Relaxed point defects in RuMg8Tl3F27N6H24 (P1)

Each is one defect in a periodic cell, named by the atoms that it adds and removes. Nearby atoms may have rearranged, and its site needn't be the most stable one. Unless it was free, the lattice is the bulk crystal's, which may come from another functional.

F in place of one Ru atom (F28H24Mg8N6Tl3, charge -1), loosely relaxed in r2SCAN:
69
Lattice="3.6476 2.3883 7.9962 9.1077 0.0073 0.0027 3.6501 8.3463 0.0025" pbc="T T T"
H 8.943 2.613 0.02
Tl 3.903 6.137 0.008
H 2.747 2.058 0.295
N 8.197 3.202 0.452
H 8.557 4.145 0.63
F 5.693 7.153 0.553
F 5.289 2.678 0.887
Mg 7.501 6.574 0.853
H 2.269 0.655 1.026
N 2.572 1.617 1.205
F 9.182 5.671 1.308
H 7.906 2.812 1.351
F 11.521 6.688 1.432
H 1.809 2.102 1.691
H 3.421 1.639 1.778
F 6.547 5.053 1.799
F 3.793 4.611 2.004
F 9.113 0.985 2.128
Mg 10.893 5.023 2.094
Tl 10.197 8.715 2.06
F 7.34 7.61 2.515
Mg 5.491 3.582 2.615
H 13.257 7.914 2.632
F 10.127 3.405 2.693
H 4.191 6.191 2.799
H 5.586 7.082 2.981
F 7.296 2.777 3.116
H 7.76 5.141 3.107
N 4.573 7.082 3.123
F 4.488 1.989 3.404
Mg 9.149 1.996 3.726
H 9.155 5.781 3.849
F 10.988 5.885 3.816
N 8.253 5.318 3.99
H 13.467 7.153 4.129
Mg 7.464 8.593 4.141
F 5.553 9.477 4.147
F 5.477 4.546 4.378
H 8.417 4.432 4.487
H 7.674 5.942 4.562
F 9.29 7.822 4.551
F 11.811 8.836 4.594
F 6.51 7.089 5.07
H 6.894 1.588 5.197
H 6.203 3.118 5.326
F 9 3.1 5.338
Mg 10.952 7.141 5.372
Tl 12.041 3.527 5.509
F 12.889 6.586 5.714
N 6.348 2.22 5.8
H 14.156 9.109 5.756
F 7.72 9.101 5.935
Mg 5.55 5.738 6.018
H 9.091 10.129 6
F 9.986 5.689 6.345
H 12.681 9.023 6.53
F 7.215 4.892 6.617
H 6.882 2.349 6.675
N 13.689 9.148 6.679
Mg 8.903 4.181 7.119
F 4.693 4.49 7.117
F 11.06 8.131 7.082
H 13.877 10.075 7.123
H 13.998 8.369 7.266
F 10.492 3.3 7.541
F 7.192 10.582 7.695
H 11.04 5.655 7.811
F 5.948 6.978 7.821
F 8.026 2.384 7.939

N in place of one Tl atom (F27H24Mg8N7RuTl2, charge -1, atomic moments summing to 1 μB), loosely relaxed in r2SCAN:
69
Lattice="3.6476 2.3883 7.9962 9.1077 0.0073 0.0027 3.6501 8.3463 0.0025" pbc="T T T"
F 10.905 4.339 0.005
H 2.93 2.339 0.425
N 8.253 3.254 0.448
F 5.692 7.695 0.437
H 8.645 4.186 0.623
F 5.522 2.596 0.877
Mg 7.372 6.728 0.882
H 2.346 0.899 1.037
N 2.64 1.857 1.281
H 7.964 2.862 1.348
F 9.116 5.874 1.337
F 11.726 6.754 1.427
H 1.842 2.345 1.697
F 6.461 5.199 1.808
Mg 10.886 5.075 1.915
H 3.416 1.856 1.956
F 9.109 0.992 2.059
Tl 10.129 8.662 2.225
F 3.646 4.438 2.266
Mg 5.474 3.658 2.598
H 4.268 6.176 2.641
F 7.288 7.716 2.622
F 10.017 3.532 2.723
H 13.296 7.883 2.655
F 7.295 2.837 3.128
N 4.588 7.03 3.109
H 5.608 7.078 3.063
H 7.616 5.253 3.174
F 4.51 2.013 3.344
Mg 9.114 2.026 3.684
F 10.78 6.124 3.69
H 9.085 5.829 3.79
N 8.174 5.414 4.024
H 13.387 6.988 4.09
F 14.57 9.542 4.143
Mg 7.334 8.725 4.276
F 5.498 4.64 4.406
H 8.349 4.524 4.499
H 7.662 6.051 4.646
F 11.753 8.849 4.579
F 9.099 7.989 4.843
Tl 11.936 3.899 5.008
F 6.425 7.228 5.278
H 7.124 1.669 5.401
H 5.513 2.111 5.41
F 9.087 3.107 5.397
Mg 10.821 7.19 5.403
H 6.664 3.288 5.58
F 12.755 6.506 5.693
H 13.938 8.952 5.721
N 6.434 2.32 5.795
F 7.573 9.975 5.766
Mg 5.483 5.716 6.171
F 10.063 5.56 6.339
H 12.546 8.687 6.641
F 7.229 4.884 6.669
N 13.554 8.887 6.674
H 6.37 2.205 6.811
F 4.588 4.239 7.026
Mg 8.942 4.13 7.137
F 10.97 8.189 7.119
H 13.989 8.107 7.197
H 13.702 9.779 7.156
F 11.302 2.648 7.548
N 7.838 7.933 7.564
Ru 7.292 9.411 7.703
H 11.08 5.744 7.835
F 8.294 2.438 7.994
H 12.608 5.024 7.984

Mg in place of one N atom (F27H24Mg9N5RuTl3, charge -3), loosely relaxed in r2SCAN:
69
Lattice="3.6476 2.3883 7.9962 9.1077 0.0073 0.0027 3.6501 8.3463 0.0025" pbc="T T T"
F 2.341 4.229 0.055
Ru 3.763 7.975 0.081
Mg 8.56 2.208 0.187
H 3.007 2.237 0.474
H 7.104 3.726 0.544
F 5.885 7.524 0.539
Mg 7.547 6.683 0.825
F 5.24 2.679 0.899
H 2.535 0.752 1.112
F 11.97 6.505 1.243
N 2.776 1.732 1.332
F 9.135 5.778 1.363
H 7.778 2.096 1.739
H 1.997 2.197 1.804
Mg 10.889 5.005 1.787
F 9.528 0.681 1.906
F 6.366 5.174 1.926
Tl 10.197 8.535 1.852
H 3.585 1.759 1.961
F 3.61 4.305 2.406
F 10.025 3.416 2.614
H 4.133 6.214 2.56
F 7.379 7.645 2.641
Mg 5.42 3.579 2.746
H 4.541 7.801 2.825
H 7.587 5.22 3.096
H 5.64 6.59 3.142
N 4.657 6.84 3.176
F 4.498 1.942 3.474
Mg 8.91 2.011 3.47
F 7.085 2.957 3.525
F 10.768 6.051 3.55
H 9.041 5.801 3.736
N 8.137 5.366 3.95
F 5.482 9.504 3.983
H 13.374 6.749 4.129
Mg 7.288 8.664 4.317
F 11.707 8.788 4.31
H 8.308 4.457 4.392
F 5.329 4.568 4.59
H 7.607 5.96 4.595
F 9.111 8.054 4.75
Tl 11.751 3.603 4.877
H 6.823 1.584 5.179
F 9.007 3.08 5.237
Mg 10.827 7.199 5.241
F 6.419 7.087 5.286
H 6.152 3.09 5.405
F 12.612 6.368 5.479
N 6.307 2.172 5.834
F 9.588 5.84 6
H 14.315 8.886 5.998
H 9.046 10.087 6.028
F 7.357 9.59 6.065
Mg 5.299 5.711 6.337
H 12.754 9.158 6.317
F 7.075 4.761 6.64
H 6.841 2.27 6.703
N 13.652 8.993 6.753
Mg 8.869 4.173 6.985
F 10.959 8.248 6.976
F 4.586 3.727 7.102
F 10.716 4.108 7.159
H 13.568 8.096 7.218
Tl 8.31 7.483 7.6
H 13.075 6.013 7.733
H 11.397 2.352 7.783
F 8.191 2.523 7.914
H 11.137 6.446 7.991

Ru in place of one F atom (F26H24Mg8N6Ru2Tl3, charge -4, atomic moments summing to 0.9 μB), loosely relaxed in r2SCAN:
69
Lattice="3.6476 2.3883 7.9962 9.1077 0.0073 0.0027 3.6501 8.3463 0.0025" pbc="T T T"
H 8.986 2.862 0.06
F 1.861 4.058 0.103
F 5.86 7.625 0.354
N 8.28 3.445 0.533
H 2.622 2.507 0.683
H 2.696 0.818 0.805
H 8.657 4.363 0.788
Mg 7.445 6.756 0.839
F 5.22 2.782 0.909
Ru 12.51 7.247 1.134
N 2.601 1.708 1.319
H 3.471 5.688 1.326
H 8.002 2.953 1.386
F 9.066 5.829 1.409
H 1.652 1.665 1.739
F 6.452 5.137 1.862
Mg 10.922 5.104 1.891
F 9.203 1.352 2.028
H 3.332 1.821 2.023
Tl 10.229 8.377 2.072
F 3.531 4.072 2.447
F 7.313 7.668 2.632
Mg 5.433 3.547 2.683
F 9.931 3.664 2.823
H 5.361 6.529 2.804
N 4.528 7.086 2.964
F 7.272 2.856 3.165
H 7.626 5.204 3.169
H 4.835 7.993 3.302
F 4.534 1.971 3.512
F 10.762 6.104 3.689
H 13.127 6.652 3.726
Mg 9.106 2.055 3.773
H 9.064 5.823 3.804
N 8.156 5.399 4.026
F 1.873 1.212 4.057
Mg 7.389 8.692 4.288
H 8.335 4.53 4.539
F 5.509 4.551 4.458
F 11.764 8.802 4.495
H 7.609 6.042 4.606
Tl 11.787 3.793 4.843
F 9.154 7.888 4.785
H 6.98 1.582 5.17
F 6.421 7.142 5.214
H 6.355 3.136 5.328
F 9.001 3.173 5.379
Mg 10.887 7.177 5.363
F 12.691 6.27 5.649
N 6.481 2.232 5.788
H 13.912 8.451 5.874
H 5.55 1.837 6.002
F 7.744 9.599 5.969
F 10.018 5.6 6.227
Mg 5.467 5.691 6.175
F 7.226 4.832 6.613
H 7.024 2.341 6.651
N 13.412 8.611 6.74
H 14.555 10.224 6.768
H 12.863 7.788 6.928
F 4.65 4.239 7.118
Ru 12.174 2.591 7.239
Mg 8.989 4.162 7.195
F 10.86 8.038 7.155
Tl 8.122 7.584 7.539
H 14.123 8.712 7.463
H 11.113 5.933 7.922
F 8.221 2.502 7.973
F 10.72 3.851 7.979

H in place of one Mg atom (F27H25Mg7N6RuTl3, charge -2, atomic moments summing to 0.9 μB), loosely relaxed in r2SCAN:
69
Lattice="3.6476 2.3883 7.9962 9.1077 0.0073 0.0027 3.6501 8.3463 0.0025" pbc="T T T"
Ru 3.617 8.233 0.035
H 2.963 2.368 0.417
N 8.401 3.276 0.418
H 8.906 4.159 0.552
F 5.614 7.66 0.579
F 5.561 2.551 0.908
Mg 7.318 6.785 0.903
H 2.28 1.033 1.142
F 9.054 5.938 1.241
N 2.667 1.97 1.314
H 8.11 2.936 1.339
H 10.339 6.025 1.298
F 11.329 6.307 1.268
H 1.963 2.593 1.769
F 6.55 5.149 1.797
H 3.48 1.905 1.935
F 9.061 0.848 1.989
F 3.931 4.336 2.28
Tl 10.098 8.512 2.269
Mg 5.625 3.549 2.619
H 13.172 7.622 2.555
H 4.174 5.916 2.687
F 7.326 7.722 2.664
F 10.001 3.344 2.755
F 7.347 2.717 3.079
H 7.853 5.188 3.085
N 4.464 6.831 3.086
H 5.483 6.919 3.066
F 4.586 1.954 3.455
Mg 9.115 1.923 3.668
H 9.318 5.713 3.771
F 10.817 6.29 3.834
N 8.362 5.342 3.96
H 13.238 6.875 4.064
F 5.439 9.416 4.064
F 5.661 4.531 4.389
Mg 7.328 8.733 4.36
H 8.455 4.453 4.463
H 7.834 6.01 4.531
F 11.748 8.841 4.587
Tl 11.816 3.907 4.683
F 9.096 8.028 4.968
F 6.497 7.118 5.175
H 6.833 1.582 5.278
H 6.191 3.14 5.308
F 9.047 3.034 5.36
Mg 10.87 7.23 5.48
F 12.794 6.484 5.666
H 14.004 8.967 5.677
N 6.31 2.266 5.835
Mg 5.548 5.632 6.049
F 7.288 9.795 6.002
H 5.374 1.903 6.056
F 10.082 5.625 6.395
H 6.832 2.451 6.698
F 7.335 4.842 6.674
H 12.684 8.889 6.707
N 13.706 8.935 6.66
F 4.65 4.18 6.911
Mg 9.079 4.044 7.141
H 14.092 8.08 7.114
F 10.979 8.244 7.145
H 14.036 9.798 7.115
F 10.774 3.108 7.492
F 5.507 6.643 7.671
H 11.221 5.802 7.821
Tl 7.938 7.613 7.778
H 12.68 4.983 7.947
F 8.145 2.446 7.983

Tl in place of one N atom (F27H24Mg8N5RuTl4, charge +4), loosely relaxed in r2SCAN:
69
Lattice="3.6476 2.3883 7.9962 9.1077 0.0073 0.0027 3.6501 8.3463 0.0025" pbc="T T T"
F 10.734 3.808 0.04
Ru 12.653 8.321 0.045
H 8.491 5.377 0.156
Tl 7.976 2.801 0.462
F 5.4 7.561 0.535
H 3.145 2.143 0.602
F 5.412 2.51 0.846
F 11.627 6.616 0.805
F 8.979 5.682 0.993
Mg 7.059 6.762 1.023
H 2.378 0.775 1.196
N 2.779 1.687 1.443
Mg 10.882 5.016 1.794
F 6.384 5.09 1.82
H 2.053 2.257 1.874
F 9.09 0.92 1.972
H 3.536 1.587 2.131
F 3.53 4.31 2.182
Tl 9.944 8.486 2.179
Mg 5.31 3.577 2.575
H 4.308 6.056 2.578
H 13.197 7.729 2.638
F 9.716 3.557 2.673
F 7.294 7.642 2.723
H 8.309 3.466 2.847
F 7.482 2.952 3.125
N 4.545 6.914 3.081
H 5.56 7.073 3.075
H 7.474 5.32 3.377
F 10.788 6.07 3.427
F 4.615 1.938 3.478
H 9.083 5.728 3.727
Mg 9.277 1.816 3.777
N 8.182 5.427 4.115
H 13.345 6.824 4.057
F 5.602 9.543 4.056
F 5.477 4.456 4.347
Mg 7.394 8.707 4.414
F 11.826 8.788 4.497
H 8.319 4.547 4.631
H 7.852 6.157 4.752
Tl 11.882 3.69 4.946
F 9.193 7.946 4.886
Mg 11.007 7.168 5.001
H 10.443 9.82 5.202
H 6.214 3.044 5.254
F 9.037 3.032 5.339
F 6.451 7.183 5.34
F 12.807 6.376 5.656
N 6.289 2.16 5.767
H 14.252 9.244 5.775
Mg 5.583 5.566 5.892
H 5.342 1.813 5.961
F 7.308 9.734 6.174
F 10.073 5.887 6.331
H 13.398 7.939 6.335
N 13.679 8.904 6.557
H 6.789 2.295 6.652
F 7.242 4.782 6.692
H 12.852 9.5 6.665
H 10.352 6.646 6.951
Mg 8.861 3.767 7.173
F 4.727 4.109 7.278
F 11.038 7.824 7.273
H 14.244 8.961 7.417
F 10.695 3.052 7.468
Tl 7.987 7.45 7.568
H 4.958 5.1 7.86
F 11.676 10.526 7.976

Tl in place of one N atom (F27H24Mg8N5RuTl4, charge -3, atomic moments summing to 1 μB), relaxed in r2SCAN:
69
Lattice="3.6476 2.3883 7.9962 9.1077 0.0073 0.0027 3.6501 8.3463 0.0025" pbc="T T T"
Ru 0.194 0.26 0.048
Tl 8.046 2.558 0.112
F 2.208 4.311 0.095
H 6.804 3.796 0.245
F 5.543 7.194 0.416
H 2.911 2.38 0.645
Mg 7.355 6.675 0.83
F 5.071 2.444 0.942
H 1.753 1.175 0.969
F 11.875 6.799 1.005
F 9.219 6.131 1.257
N 2.543 1.788 1.385
H 8.657 4.315 1.532
H 3.296 1.204 1.74
Mg 11.015 5.186 1.843
H 8.338 3.881 2.035
F 6.41 5.216 1.953
Tl 10.241 8.599 1.969
H 2.151 2.384 2.125
F 9.21 0.933 2.318
F 3.715 4.453 2.291
H 4.357 6.221 2.346
F 7.285 7.734 2.601
Mg 5.431 3.519 2.651
H 13.352 7.871 2.708
F 10.27 3.537 2.935
N 4.638 6.951 2.996
H 5.654 7.015 2.99
F 7.217 2.715 3.141
H 7.534 5.279 3.164
F 4.515 1.947 3.528
F 10.839 6.201 3.499
H 9.054 5.845 3.685
Mg 9.101 2.041 3.789
H 4.288 6.699 3.933
N 8.168 5.414 3.966
F 14.587 9.514 4.201
Mg 7.347 8.669 4.326
F 5.525 4.497 4.418
H 8.365 4.517 4.427
H 7.692 6.016 4.641
F 11.786 8.779 4.57
F 9.131 7.866 4.8
H 6.161 2.974 5.239
F 6.382 7.104 5.195
H 10.514 9.789 5.16
F 8.74 3.129 5.286
Tl 11.948 3.543 5.253
F 12.767 6.333 5.327
Mg 10.912 7.096 5.273
N 6.29 2.078 5.718
H 14.038 8.676 5.693
H 9.013 10.014 5.9
F 9.964 5.451 5.997
F 7.422 9.473 6.054
Mg 5.414 5.649 6.175
H 6.757 2.241 6.62
F 7.254 5.009 6.569
H 12.753 8.365 6.739
N 13.722 8.695 6.664
F 5.071 3.921 6.913
F 11.052 8.168 6.996
H 13.778 9.688 7
Mg 8.769 4.01 7.088
H 14.318 8.098 7.243
F 10.162 2.777 7.279
H 12.964 6.151 7.518
Tl 8.341 7.362 7.54
F 7.788 2.45 7.947
